Relaxed structures from a DFT study of Ni on W's site in free-standing monolayer 2H-WSe2

They can include metastable forms and reference structures, such as a clean host or a free molecule. Learned potentials proposed many of the starting structures, and made any amorphous part.

A slab (NiSe72W35, charge +2), relaxed in HSE06:
108
Lattice="19.7233 0 0 -9.8616 17.0809 0 0 0 19" pbc="T T F"
Se 3.282 1.9 7.85
Se 6.575 1.898 7.837
Se 9.86 1.896 7.832
Se 13.149 1.893 7.836
Se 4.935 4.747 7.835
Se 8.22 4.739 7.837
Se 11.506 4.737 7.839
Se 14.793 4.735 7.837
Se -1.641 4.8 7.811
Se 1.656 4.805 7.814
Se -3.295 7.597 7.84
Se -0.002 7.613 7.838
Se 3.291 7.604 7.835
Se 6.574 7.582 7.834
Se 9.861 7.578 7.836
Se 13.147 7.581 7.832
Se -4.937 10.432 7.836
Se -1.651 10.443 7.834
Se 1.636 10.442 7.834
Se 4.922 10.426 7.833
Se 8.207 10.413 7.836
Se 11.506 10.416 7.838
Se 6.539 13.25 7.809
Se 9.856 13.244 7.833
Se -6.562 13.271 7.815
Se -3.292 13.283 7.842
Se -0.008 13.284 7.833
Se 3.274 13.275 7.841
Se -4.919 16.122 7.817
Se -1.648 16.132 7.838
Se 1.635 16.13 7.84
Se 4.893 16.102 7.805
Se 16.463 1.877 7.853
Se 0.011 1.96 7.893
Se -8.265 16.139 7.922
Se 8.236 16.113 7.957
W 6.564 -0.001 9.501
W 9.855 0.006 9.501
Ni 0.371 0.301 9.502
W 8.221 2.841 9.501
W 11.505 2.835 9.501
W 14.796 2.836 9.5
W 4.936 2.853 9.501
W -1.658 2.953 9.501
W 1.659 2.953 9.501
W -3.285 5.69 9.501
W 0.004 5.712 9.501
W 3.294 5.708 9.501
W 6.575 5.689 9.501
W 9.862 5.685 9.501
W 13.154 5.688 9.501
W 4.935 8.536 9.501
W 8.215 8.523 9.501
W 11.507 8.522 9.501
W 14.78 8.536 9.501
W -1.651 8.551 9.501
W 1.645 8.551 9.501
W -3.295 11.382 9.501
W -0.008 11.39 9.501
W 3.282 11.376 9.5
W 6.561 11.371 9.5
W 9.854 11.356 9.5
W 13.145 11.385 9.501
W 8.173 14.117 9.5
W 11.518 14.14 9.501
W -4.944 14.241 9.501
W -1.645 14.234 9.501
W 1.631 14.23 9.5
W 4.928 14.229 9.5
W 6.48 17.027 9.5
W -6.525 17.05 9.501
W 3.292 17.075 9.5
Se 8.239 16.115 11.04
Se 16.463 1.877 11.148
Se 0.011 1.962 11.11
Se -8.263 16.139 11.081
Se 3.282 1.9 11.153
Se 6.575 1.898 11.165
Se 9.861 1.896 11.169
Se 13.149 1.893 11.165
Se 4.935 4.748 11.166
Se 8.22 4.739 11.165
Se 11.506 4.737 11.162
Se 14.793 4.735 11.164
Se -1.641 4.8 11.191
Se 1.656 4.805 11.188
Se -3.295 7.597 11.162
Se -0.002 7.613 11.164
Se 3.291 7.604 11.166
Se 6.574 7.582 11.168
Se 9.861 7.578 11.166
Se 13.147 7.581 11.169
Se -4.937 10.432 11.165
Se -1.651 10.444 11.167
Se 1.636 10.443 11.167
Se 4.923 10.427 11.167
Se 8.207 10.413 11.165
Se 11.506 10.417 11.163
Se 9.855 13.245 11.168
Se -6.562 13.271 11.186
Se -3.292 13.283 11.159
Se -0.008 13.284 11.168
Se 3.274 13.275 11.159
Se 6.539 13.251 11.191
Se -4.918 16.122 11.185
Se -1.647 16.132 11.163
Se 1.635 16.13 11.161
Se 4.894 16.102 11.195

A slab (NiSe72W35, charge +1, net moment 1 μB), relaxed in HSE06:
108
Lattice="19.7233 0 0 -9.8616 17.0809 0 0 0 19" pbc="T T F"
Se -4.921 10.421 7.747
Se 4.909 10.407 7.744
Se 8.208 10.405 7.727
Se 11.515 10.41 7.729
Se 6.506 13.214 7.688
Se 9.861 13.249 7.686
Se -6.537 13.25 7.694
Se -3.279 13.282 7.748
Se 3.255 13.267 7.742
Se 8.103 16.043 7.673
Se -8.18 16.114 7.71
Se -4.908 16.137 7.723
Se 4.873 16.109 7.714
Se 6.573 1.912 7.781
Se 9.869 1.903 7.769
Se 13.177 1.907 7.782
Se 16.52 1.912 7.845
Se 3.263 1.953 7.819
Se -1.615 4.732 7.844
Se 1.633 4.743 7.84
Se 8.222 4.74 7.774
Se 11.519 4.736 7.776
Se 14.816 4.733 7.792
Se 4.928 4.751 7.794
Se -3.277 7.582 7.784
Se 0.001 7.58 7.801
Se 3.279 7.584 7.78
Se 6.571 7.574 7.763
Se 9.867 7.571 7.755
Se 13.16 7.571 7.762
Se -1.642 10.43 7.762
Se 1.63 10.425 7.763
Se -0.009 13.282 7.753
Se -1.642 16.141 7.761
Se 1.632 16.137 7.762
Se 0.022 1.746 8.081
Ni 9.794 16.519 9.179
W -8.176 14.201 9.334
W 8.145 14.166 9.325
W 3.355 0.026 9.4
W 9.859 0.005 9.428
W 8.23 2.845 9.438
W 11.516 2.837 9.437
W 6.583 5.694 9.442
W 9.869 5.687 9.431
W 13.161 5.687 9.441
W 1.646 8.549 9.446
W 4.933 8.536 9.427
W 8.221 8.531 9.411
W 11.51 8.53 9.411
W 14.788 8.54 9.427
W -1.644 8.552 9.446
W -3.291 11.386 9.413
W -0.006 11.392 9.424
W 3.28 11.377 9.413
W 6.563 11.362 9.39
W 9.859 11.37 9.371
W 13.148 11.384 9.391
W -4.943 14.234 9.392
W -1.645 14.238 9.416
W 1.632 14.23 9.415
W 4.916 14.212 9.388
W 6.494 17.03 9.387
W -3.292 17.078 9.424
W 3.291 17.072 9.422
W 14.816 2.843 9.464
W 4.941 2.86 9.462
W -3.289 5.702 9.467
W 0.002 5.718 9.504
W 3.299 5.716 9.468
W -1.593 2.921 9.599
W 1.68 2.916 9.575
Se 8.251 16.126 10.897
Se -8.339 16.208 10.87
Se 6.562 13.26 11.049
Se 9.855 13.297 10.991
Se 16.45 1.839 11.125
Se 3.325 1.881 11.142
Se 6.593 1.889 11.102
Se 9.87 1.893 11.101
Se 13.155 1.882 11.101
Se 8.231 4.744 11.1
Se 11.51 4.74 11.097
Se 14.791 4.744 11.123
Se 4.952 4.76 11.122
Se -3.3 7.621 11.108
Se 0.001 7.64 11.129
Se 3.301 7.622 11.113
Se 6.587 7.6 11.091
Se 9.867 7.594 11.081
Se 13.144 7.596 11.091
Se -4.944 10.45 11.073
Se 4.932 10.438 11.076
Se 8.225 10.44 11.054
Se 11.497 10.444 11.053
Se -1.653 10.459 11.093
Se 1.642 10.456 11.092
Se -6.59 13.291 11.051
Se -3.302 13.29 11.065
Se -0.008 13.29 11.084
Se 3.281 13.276 11.067
Se -4.936 16.109 11.085
Se -1.648 16.129 11.086
Se 1.64 16.125 11.083
Se 4.909 16.083 11.083
Se -1.664 4.845 11.191
Se 1.678 4.835 11.186
Se 0.02 2.127 11.327

A slab (NiSe72W35, charge +1, net moment 3 μB), relaxed in HSE06:
108
Lattice="19.7233 0 0 -9.8616 17.0809 0 0 0 19" pbc="T T F"
Se 9.854 1.899 7.841
Se 13.134 1.902 7.839
Se 16.42 1.919 7.835
Se 8.213 4.742 7.847
Se 11.5 4.746 7.842
Se -1.642 4.782 7.829
Se 1.644 4.773 7.837
Se 14.785 4.757 7.843
Se -3.29 7.598 7.845
Se 3.288 7.594 7.847
Se 6.572 7.584 7.841
Se 9.86 7.586 7.842
Se 13.147 7.59 7.842
Se -4.926 10.432 7.845
Se -1.641 10.439 7.844
Se 1.642 10.439 7.84
Se 4.928 10.43 7.837
Se 8.214 10.424 7.839
Se 11.513 10.426 7.843
Se -6.542 13.268 7.829
Se 0 13.283 7.84
Se 3.281 13.281 7.84
Se 6.548 13.264 7.798
Se 9.872 13.261 7.835
Se -4.906 16.118 7.837
Se -1.641 16.131 7.847
Se 1.635 16.133 7.838
Se 4.9 16.12 7.798
Se 3.271 1.888 7.88
Se 6.569 1.897 7.852
Se 4.927 4.74 7.852
Se 0 7.601 7.851
Se -3.279 13.28 7.851
Se 8.215 16.13 7.891
Se -0.016 1.883 7.95
Se -8.239 16.125 7.951
W 9.863 0.004 9.506
W 16.348 0.011 9.473
W 4.932 2.847 9.519
W 8.216 2.843 9.51
W 11.495 2.847 9.504
W 1.638 2.926 9.53
W 14.777 2.856 9.501
W 18.018 2.927 9.516
W -3.288 5.703 9.509
W 0.003 5.702 9.516
W 3.287 5.699 9.514
W 6.57 5.693 9.51
W 9.859 5.692 9.507
W 13.143 5.697 9.506
W -1.647 8.546 9.51
W 1.647 8.549 9.509
W 4.935 8.539 9.506
W 8.213 8.532 9.504
W 11.505 8.534 9.506
W 14.789 8.538 9.508
W -6.566 11.381 9.509
W -3.284 11.381 9.51
W 0.003 11.389 9.506
W 3.287 11.382 9.501
W 6.569 11.389 9.496
W 9.862 11.369 9.501
W 11.544 14.14 9.516
W -4.922 14.232 9.516
W -1.635 14.232 9.509
W 1.64 14.236 9.501
W 4.94 14.239 9.488
W 8.184 14.152 9.473
W -6.508 17.036 9.53
W -3.283 17.078 9.514
W 3.286 17.075 9.496
Ni 0.45 0.26 9.574
Se 8.314 16.187 10.97
Se -0.013 1.931 11.134
Se -8.196 16.104 11.133
Se 3.282 1.895 11.175
Se 6.578 1.897 11.177
Se 9.86 1.898 11.172
Se 13.138 1.895 11.161
Se 16.414 1.894 11.159
Se 4.932 4.748 11.177
Se 8.217 4.744 11.17
Se 11.501 4.743 11.168
Se -1.65 4.786 11.199
Se 1.648 4.791 11.202
Se 14.783 4.75 11.168
Se -3.292 7.599 11.173
Se 0 7.608 11.172
Se 3.292 7.603 11.172
Se 6.574 7.59 11.172
Se 9.858 7.588 11.168
Se 13.145 7.589 11.172
Se -4.927 10.43 11.173
Se -1.639 10.441 11.173
Se 1.647 10.445 11.171
Se 4.933 10.44 11.164
Se 8.211 10.43 11.161
Se 11.506 10.427 11.168
Se -6.542 13.258 11.199
Se -3.273 13.277 11.172
Se 0.008 13.285 11.171
Se 3.292 13.288 11.153
Se 6.562 13.284 11.173
Se 9.847 13.267 11.159
Se -4.889 16.112 11.202
Se -1.631 16.13 11.172
Se 1.646 16.132 11.164
Se 4.924 16.121 11.173

A slab (NiSe72W35, charge +1, net moment 3 μB), relaxed in HSE06:
108
Lattice="19.7233 0 0 -9.8616 17.0809 0 0 0 19" pbc="T T F"
Se 6.564 1.896 7.838
Se 9.862 1.897 7.835
Se 13.159 1.896 7.837
Se 4.927 4.74 7.837
Se 8.216 4.737 7.838
Se 11.507 4.737 7.838
Se 14.797 4.74 7.837
Se -1.65 4.811 7.824
Se 1.65 4.811 7.825
Se -3.292 7.609 7.836
Se 0 7.624 7.835
Se 3.292 7.609 7.836
Se 6.574 7.582 7.835
Se 9.862 7.578 7.836
Se 13.149 7.582 7.835
Se -4.929 10.434 7.834
Se 4.93 10.434 7.834
Se 8.214 10.418 7.837
Se 11.51 10.418 7.837
Se -1.644 10.45 7.835
Se 1.644 10.45 7.835
Se -6.558 13.262 7.823
Se -3.285 13.284 7.839
Se 0 13.29 7.834
Se 3.285 13.284 7.838
Se 6.558 13.262 7.823
Se 9.862 13.251 7.835
Se -4.92 16.118 7.826
Se -1.644 16.134 7.839
Se 1.644 16.134 7.839
Se 4.92 16.118 7.826
Se 3.25 1.884 7.857
Se 16.473 1.884 7.857
Se 0 2.004 7.854
Se -8.244 16.111 7.886
Se 8.244 16.111 7.885
W 6.567 -0.001 9.5
W 9.862 0.004 9.499
W 13.156 -0.001 9.499
Ni 0 0.148 9.508
W 4.918 2.842 9.5
W 8.215 2.839 9.5
W 11.509 2.839 9.5
W 14.806 2.842 9.5
W -1.631 2.945 9.502
W 1.631 2.945 9.502
W -3.294 5.714 9.5
W 0 5.733 9.501
W 3.294 5.714 9.5
W 6.569 5.687 9.5
W 9.862 5.684 9.5
W 13.154 5.687 9.5
W 4.937 8.542 9.5
W 8.216 8.525 9.5
W 11.507 8.525 9.5
W 14.787 8.542 9.5
W -1.647 8.558 9.5
W 1.647 8.558 9.5
W -6.569 11.375 9.5
W -3.289 11.387 9.5
W 0 11.396 9.5
W 3.289 11.387 9.5
W 6.569 11.375 9.5
W 9.862 11.36 9.5
W -4.932 14.23 9.5
W -1.641 14.235 9.5
W 1.642 14.235 9.499
W 4.932 14.23 9.5
W 8.201 14.157 9.499
W 11.522 14.157 9.499
W -6.553 17.03 9.5
W 6.553 17.03 9.5
Se 3.251 1.884 11.144
Se 16.472 1.884 11.144
Se -8.245 16.113 11.113
Se 8.245 16.113 11.113
Se 6.565 1.896 11.162
Se 9.862 1.897 11.164
Se 13.159 1.896 11.162
Se 0 2.008 11.154
Se 4.927 4.74 11.163
Se 8.216 4.737 11.161
Se 11.507 4.737 11.161
Se 14.796 4.74 11.163
Se -1.651 4.812 11.177
Se 1.651 4.812 11.177
Se -3.292 7.609 11.164
Se 0 7.625 11.166
Se 3.293 7.609 11.164
Se 6.574 7.582 11.164
Se 9.862 7.578 11.163
Se 13.149 7.582 11.164
Se -4.93 10.434 11.165
Se 4.93 10.434 11.165
Se 8.214 10.418 11.163
Se 11.51 10.418 11.163
Se -1.644 10.45 11.165
Se 1.644 10.45 11.165
Se -6.559 13.262 11.177
Se -3.285 13.284 11.161
Se 0 13.29 11.165
Se 3.285 13.284 11.161
Se 6.559 13.262 11.176
Se 9.862 13.251 11.164
Se -4.919 16.117 11.174
Se -1.644 16.134 11.16
Se 1.644 16.134 11.16
Se 4.919 16.117 11.173

A slab (NiSe72W35, charge +1, net moment 1 μB), relaxed in HSE06:
108
Lattice="19.7233 0 0 -9.8616 17.0809 0 0 0 19" pbc="T T F"
Se 6.563 1.896 7.838
Se 9.862 1.896 7.836
Se 13.16 1.895 7.839
Se 0 2.015 7.848
Se 4.926 4.74 7.837
Se 8.216 4.736 7.839
Se 11.508 4.736 7.839
Se 14.797 4.74 7.837
Se -1.65 4.815 7.825
Se 1.651 4.816 7.824
Se -3.292 7.61 7.837
Se 0 7.627 7.835
Se 3.292 7.61 7.837
Se 6.574 7.581 7.836
Se 9.862 7.577 7.837
Se 13.15 7.581 7.836
Se -4.929 10.433 7.835
Se 4.929 10.433 7.835
Se 8.213 10.416 7.837
Se 11.51 10.416 7.837
Se -1.644 10.451 7.836
Se 1.644 10.451 7.836
Se 9.862 13.247 7.837
Se -6.556 13.259 7.818
Se -3.286 13.284 7.84
Se 0 13.291 7.835
Se 3.285 13.284 7.84
Se 6.556 13.259 7.819
Se -4.922 16.117 7.825
Se -1.644 16.134 7.839
Se 1.644 16.134 7.84
Se 4.921 16.117 7.826
Se 3.248 1.884 7.857
Se 16.475 1.884 7.858
Se -8.25 16.109 7.889
Se 8.249 16.109 7.889
W 9.862 0.004 9.501
Ni 0 0.18 9.505
W 4.916 2.843 9.5
W 8.215 2.838 9.5
W 11.509 2.838 9.501
W 14.807 2.843 9.501
W -1.628 2.948 9.502
W 1.628 2.948 9.501
W -3.295 5.715 9.501
W 0 5.737 9.501
W 3.295 5.715 9.501
W 6.569 5.686 9.5
W 9.862 5.683 9.501
W 13.155 5.686 9.501
W 4.937 8.541 9.501
W 8.216 8.523 9.5
W 11.508 8.523 9.5
W 14.787 8.541 9.501
W -1.646 8.56 9.501
W 1.647 8.56 9.501
W -6.569 11.375 9.5
W -3.289 11.387 9.5
W 0 11.398 9.501
W 3.289 11.387 9.501
W 6.569 11.375 9.5
W 9.862 11.355 9.5
W 8.194 14.146 9.5
W 11.529 14.146 9.499
W -4.936 14.231 9.5
W -1.641 14.236 9.5
W 1.641 14.236 9.501
W 4.936 14.23 9.5
W -6.553 17.029 9.499
W 6.554 17.029 9.499
W -3.296 17.079 9.5
W 3.296 17.078 9.501
Se 3.249 1.883 11.142
Se 16.475 1.883 11.143
Se -8.253 16.112 11.105
Se 8.253 16.112 11.105
Se 6.563 1.895 11.162
Se 9.862 1.896 11.165
Se 13.16 1.895 11.162
Se 0.001 2.017 11.158
Se 4.926 4.74 11.164
Se 8.216 4.736 11.162
Se 11.508 4.736 11.162
Se 14.797 4.74 11.165
Se -1.651 4.815 11.178
Se 1.651 4.815 11.177
Se -3.292 7.611 11.165
Se 0 7.627 11.167
Se 3.293 7.61 11.165
Se 6.574 7.581 11.165
Se 9.862 7.577 11.164
Se 13.15 7.581 11.165
Se -4.93 10.434 11.166
Se 4.93 10.434 11.166
Se 8.213 10.416 11.163
Se 11.51 10.416 11.163
Se -1.644 10.452 11.166
Se 1.644 10.452 11.166
Se 9.862 13.247 11.162
Se -6.557 13.26 11.181
Se -3.286 13.285 11.16
Se 0 13.291 11.166
Se 3.286 13.285 11.161
Se 6.557 13.26 11.182
Se -4.923 16.118 11.174
Se -1.645 16.134 11.161
Se 1.644 16.134 11.161
Se 4.923 16.117 11.174

A slab (NiSe72W35), relaxed in HSE06:
108
Lattice="19.7233 0 0 -9.8616 17.0809 0 0 0 19" pbc="T T F"
Se 8.054 16.037 7.688
Se 6.524 13.231 7.83
Se 4.859 16.116 7.83
Se 6.561 1.899 7.949
Se 9.849 1.899 7.914
Se 13.134 1.902 7.887
Se 16.447 1.931 7.872
Se 1.646 4.748 7.949
Se 4.925 4.732 7.949
Se 8.212 4.741 7.923
Se 11.503 4.748 7.906
Se -1.621 4.769 7.918
Se 14.797 4.758 7.905
Se -3.284 7.595 7.916
Se 0.002 7.59 7.935
Se 3.284 7.585 7.928
Se 6.57 7.58 7.914
Se 9.863 7.588 7.906
Se 13.152 7.593 7.905
Se -4.926 10.44 7.916
Se -1.646 10.437 7.918
Se 1.632 10.429 7.911
Se 4.915 10.419 7.895
Se 8.214 10.424 7.887
Se 11.519 10.436 7.905
Se -6.542 13.293 7.918
Se -3.288 13.288 7.936
Se -0.014 13.28 7.911
Se 3.255 13.267 7.88
Se 9.896 13.278 7.872
Se -4.927 16.133 7.949
Se -1.651 16.133 7.928
Se 1.618 16.128 7.895
Se 3.263 1.884 8.017
Se -0.004 1.807 8.129
Se -8.3 16.175 8.13
W 8.182 14.206 9.434
W 6.532 17.063 9.434
W 14.785 2.842 9.546
W 6.562 11.376 9.542
W 9.854 11.384 9.545
W 4.917 14.226 9.508
W 3.271 17.076 9.542
W 9.863 0 9.576
W 8.221 2.847 9.59
W 11.504 2.847 9.564
W 4.939 2.852 9.63
W 18.025 2.919 9.609
W -3.281 5.7 9.579
W 0.008 5.703 9.611
W 3.291 5.706 9.609
W 6.577 5.696 9.59
W 9.864 5.695 9.572
W 13.149 5.696 9.567
W -1.647 8.546 9.585
W 1.646 8.548 9.587
W 4.932 8.542 9.576
W 8.218 8.54 9.564
W 11.508 8.54 9.567
W 14.79 8.539 9.574
W -6.566 11.39 9.579
W -3.284 11.381 9.585
W -0.002 11.386 9.578
W 3.281 11.384 9.559
W -4.919 14.236 9.611
W -1.636 14.233 9.588
W 1.637 14.231 9.56
W 11.54 14.151 9.609
W -3.275 17.078 9.609
W 1.645 2.93 9.673
W -6.502 17.04 9.673
Ni 0.522 0.302 9.826
Se 8.395 16.234 10.915
Se 16.419 1.842 11.185
Se 9.876 1.898 11.239
Se 13.151 1.888 11.213
Se 11.51 4.743 11.229
Se 14.788 4.732 11.222
Se 8.23 4.752 11.245
Se -3.296 7.596 11.241
Se 6.582 7.604 11.239
Se 9.862 7.596 11.228
Se 13.145 7.589 11.232
Se -4.931 10.428 11.241
Se -1.64 10.44 11.247
Se 8.211 10.445 11.213
Se 11.492 10.441 11.222
Se 1.649 10.451 11.239
Se 4.933 10.452 11.224
Se 0.014 13.284 11.239
Se 3.3 13.293 11.205
Se 6.581 13.312 11.165
Se 9.805 13.298 11.186
Se 1.657 16.127 11.224
Se 4.957 16.125 11.166
Se 3.307 1.909 11.309
Se 6.599 1.9 11.271
Se -0.002 1.998 11.312
Se -1.658 4.785 11.283
Se 1.658 4.82 11.31
Se 4.945 4.765 11.271
Se -0.002 7.615 11.254
Se 3.297 7.618 11.254
Se -6.547 13.253 11.284
Se -3.268 13.271 11.254
Se -8.134 16.081 11.311
Se -4.859 16.107 11.311
Se -1.616 16.128 11.254

A slab (NiSe72W35, net moment 2 μB), relaxed in HSE06:
108
Lattice="19.7233 0 0 -9.8616 17.0809 0 0 0 19" pbc="T T F"
Se -8.053 16.036 7.688
Se -6.523 13.231 7.826
Se -4.859 16.114 7.826
Se 3.274 1.93 7.874
Se 6.588 1.902 7.887
Se 9.875 1.899 7.914
Se 13.164 1.898 7.95
Se 8.221 4.748 7.906
Se 11.513 4.74 7.923
Se 14.8 4.731 7.949
Se 1.621 4.774 7.913
Se 4.926 4.76 7.903
Se -3.284 7.583 7.928
Se -0.003 7.59 7.936
Se 3.283 7.597 7.916
Se 6.572 7.593 7.905
Se 9.861 7.587 7.906
Se 13.154 7.579 7.914
Se -4.915 10.418 7.896
Se -1.633 10.429 7.911
Se 1.645 10.438 7.918
Se 4.924 10.439 7.916
Se 8.202 10.435 7.903
Se 11.508 10.424 7.887
Se -3.256 13.267 7.88
Se 0.013 13.28 7.911
Se 3.287 13.289 7.936
Se 6.538 13.29 7.914
Se 9.827 13.28 7.874
Se -1.618 16.129 7.895
Se 1.652 16.133 7.929
Se 16.461 1.883 8.016
Se -1.644 4.744 7.951
Se 4.931 16.132 7.952
Se 0.011 1.8 8.13
Se 8.308 16.172 8.13
W -8.175 14.2 9.432
W -6.525 17.061 9.432
W 4.937 2.846 9.544
W -6.563 11.379 9.541
W 9.866 11.382 9.545
W -4.92 14.227 9.506
W -3.274 17.075 9.541
W 9.86 0.001 9.576
W 8.22 2.846 9.563
W 11.503 2.847 9.591
W 1.692 2.931 9.608
W 14.787 2.85 9.631
W -3.289 5.704 9.61
W -0.005 5.703 9.611
W 3.281 5.701 9.578
W 6.573 5.696 9.566
W 9.86 5.694 9.572
W 13.148 5.696 9.591
W -4.932 8.54 9.576
W -1.647 8.548 9.588
W 1.647 8.547 9.585
W 4.932 8.54 9.573
W 8.215 8.54 9.566
W 11.507 8.539 9.563
W -3.282 11.383 9.559
W 0.001 11.387 9.578
W 3.283 11.381 9.585
W 6.565 11.389 9.579
W -1.637 14.232 9.559
W 1.636 14.233 9.588
W 4.921 14.234 9.611
W 8.169 14.15 9.609
W 3.277 17.077 9.61
W -1.644 2.923 9.674
W 6.508 17.043 9.674
Ni 19.219 0.292 9.828
Se -8.384 16.228 10.929
Se 3.304 1.84 11.179
Se 6.571 1.889 11.211
Se 9.847 1.899 11.239
Se 4.935 4.733 11.222
Se 8.213 4.743 11.227
Se 11.494 4.751 11.245
Se 3.296 7.597 11.24
Se 6.578 7.589 11.231
Se 9.861 7.596 11.228
Se 13.141 7.604 11.239
Se 1.639 10.441 11.247
Se 4.93 10.428 11.241
Se 8.23 10.44 11.222
Se 11.511 10.446 11.211
Se -4.934 10.451 11.223
Se -1.65 10.451 11.239
Se -6.58 13.312 11.167
Se -3.302 13.293 11.204
Se -0.015 13.284 11.239
Se 9.92 13.299 11.18
Se -4.958 16.124 11.167
Se -1.657 16.128 11.223
Se 13.126 1.899 11.271
Se 16.418 1.908 11.312
Se 0.009 1.991 11.308
Se -1.655 4.816 11.309
Se 1.66 4.791 11.287
Se 14.78 4.764 11.271
Se -3.297 7.616 11.254
Se 0.002 7.615 11.254
Se 6.543 13.248 11.288
Se 3.267 13.272 11.254
Se 1.617 16.128 11.254
Se 4.863 16.106 11.31
Se 8.141 16.077 11.309

A slab (NiSe72W35, net moment 4 μB), relaxed in HSE06:
108
Lattice="19.7233 0 0 -9.8616 17.0809 0 0 0 19" pbc="T T F"
Se 6.557 1.891 7.839
Se 9.853 1.897 7.837
Se 13.14 1.899 7.839
Se 16.428 1.909 7.843
Se 4.917 4.733 7.839
Se 8.207 4.738 7.84
Se 11.497 4.743 7.839
Se -1.657 4.798 7.821
Se 1.638 4.786 7.827
Se 14.784 4.754 7.838
Se -3.291 7.606 7.835
Se 0 7.612 7.837
Se 3.289 7.601 7.838
Se 6.569 7.584 7.837
Se 9.856 7.585 7.839
Se 13.145 7.589 7.837
Se -4.92 10.428 7.835
Se -1.636 10.443 7.836
Se 1.649 10.446 7.836
Se 4.934 10.44 7.838
Se 8.215 10.43 7.839
Se 11.509 10.426 7.838
Se -6.535 13.246 7.821
Se -3.269 13.274 7.837
Se 0.01 13.286 7.836
Se 3.294 13.289 7.841
Se 6.572 13.283 7.826
Se 9.867 13.272 7.843
Se -4.898 16.106 7.827
Se -1.634 16.128 7.839
Se 1.647 16.134 7.838
Se 4.928 16.13 7.826
Se 3.237 1.868 7.863
Se -0.032 1.957 7.865
Se -8.183 16.074 7.865
Se 8.267 16.16 7.895
W 9.865 0.001 9.5
W 16.395 0.01 9.499
Ni 0.127 0.073 9.5
W 4.908 2.834 9.5
W 8.205 2.839 9.5
W 11.495 2.845 9.5
W -1.691 2.934 9.5
W 1.598 2.916 9.5
W 14.78 2.857 9.5
W -3.296 5.717 9.5
W -0.006 5.719 9.5
W 3.284 5.703 9.5
W 6.561 5.686 9.5
W 9.853 5.689 9.5
W 13.141 5.695 9.5
W 4.933 8.542 9.5
W 8.212 8.532 9.5
W 11.503 8.533 9.5
W 14.791 8.539 9.5
W -1.645 8.551 9.5
W 1.646 8.553 9.5
W -6.558 11.367 9.5
W -3.279 11.38 9.5
W 0.007 11.391 9.5
W 3.292 11.388 9.5
W 6.574 11.389 9.5
W 9.864 11.372 9.5
W -8.166 14.148 9.5
W -4.911 14.216 9.5
W -1.631 14.229 9.5
W 1.647 14.237 9.5
W 4.941 14.24 9.5
W 8.206 14.193 9.499
W -6.537 17.006 9.5
W -3.281 17.073 9.5
W 3.289 17.079 9.5
Se 3.236 1.868 11.137
Se -0.032 1.957 11.135
Se -8.183 16.074 11.135
Se 8.267 16.16 11.103
Se 6.557 1.891 11.161
Se 9.853 1.897 11.163
Se 13.141 1.899 11.161
Se 16.428 1.908 11.157
Se 4.917 4.733 11.161
Se 8.207 4.738 11.16
Se 11.497 4.743 11.162
Se -1.657 4.798 11.179
Se 1.638 4.786 11.173
Se 14.784 4.754 11.162
Se -3.291 7.605 11.165
Se 0 7.612 11.163
Se 3.289 7.601 11.162
Se 6.569 7.584 11.163
Se 9.856 7.585 11.162
Se 13.145 7.589 11.163
Se -4.92 10.428 11.165
Se -1.636 10.443 11.164
Se 1.65 10.446 11.164
Se 4.934 10.44 11.162
Se 8.215 10.43 11.161
Se 11.509 10.426 11.162
Se -6.535 13.246 11.179
Se -3.269 13.274 11.163
Se 0.01 13.286 11.164
Se 3.294 13.289 11.158
Se 6.572 13.284 11.173
Se 9.867 13.272 11.156
Se -4.898 16.106 11.173
Se -1.634 16.128 11.162
Se 1.647 16.134 11.162
Se 4.929 16.13 11.173
